Relaxed crystal structures

CuF2 (P21/c), relaxed in r2SCAN:
{"group": "P2_1/c", "cell": {"a": 4.886, "b": 5.215, "c": 5.345, "beta": 97.78}, "sites": [["Cu", "2a", 0, 0, 0], ["Cu", "2d", 0.5, 0, 0.5], ["F", "4e", 0.311, 0.3122, 0.4318], ["F", "4e", 0.2026, 0.6635, 0.7929]]}

Cu2OF3 (P-1), relaxed in r2SCAN:
{"group": "P-1", "cell": {"a": 5.148, "b": 5.287, "c": 5.302, "alpha": 75.18, "beta": 73.83, "gamma": 75.59}, "sites": [["Cu", "1a", 0, 0, 0], ["Cu", "1e", 0.5, 0.5, 0], ["Cu", "1f", 0.5, 0, 0.5], ["Cu", "1g", 0, 0.5, 0.5], ["O", "2i", 0.1923, 0.1898, 0.6923], ["F", "2i", 0.1772, 0.3692, 0.1817], ["F", "2i", 0.3125, 0.8378, 0.1127], ["F", "2i", 0.357, 0.7037, 0.6423]]}

Cu2OF3 (R-3), relaxed in r2SCAN:
{"group": "R-3", "cell": {"a": 6.475, "c": 10.593}, "sites": [["Cu", "3a", 0, 0, 0], ["Cu", "9e", 0.5, 0, 0], ["O", "6c", 0, 0, 0.3277], ["F", "18f", 0.034, 0.2625, 0.0976]]}

CuF2 (P21/c), relaxed in r2SCAN:
{"group": "P2_1/c", "cell": {"a": 5.081, "b": 4.612, "c": 5.984, "beta": 98.01}, "sites": [["Cu", "4e", 0.2548, 0.004, 0.1443], ["F", "4e", 0.0652, 0.2757, 0.3982], ["F", "4e", 0.4371, 0.7408, 0.3564]]}

Cu2OF2 (C2/c), relaxed in r2SCAN:
{"group": "C2/c", "cell": {"a": 10.059, "b": 4.515, "c": 5.235, "beta": 111.09}, "sites": [["Cu", "8f", 0.0992, 0.7683, 0.0581], ["O", "4e", 0, 0.9826, 0.25], ["F", "8f", 0.1772, 0.5256, 0.8393]]}

Cu2OF2 (Ibam), relaxed in r2SCAN:
{"group": "Ibam", "cell": {"a": 4.697, "b": 9.051, "c": 5.176}, "sites": [["Cu", "8j", 0.2302, 0.1004, 0], ["O", "4a", 0, 0, 0.25], ["F", "8g", 0, 0.326, 0.25]]}
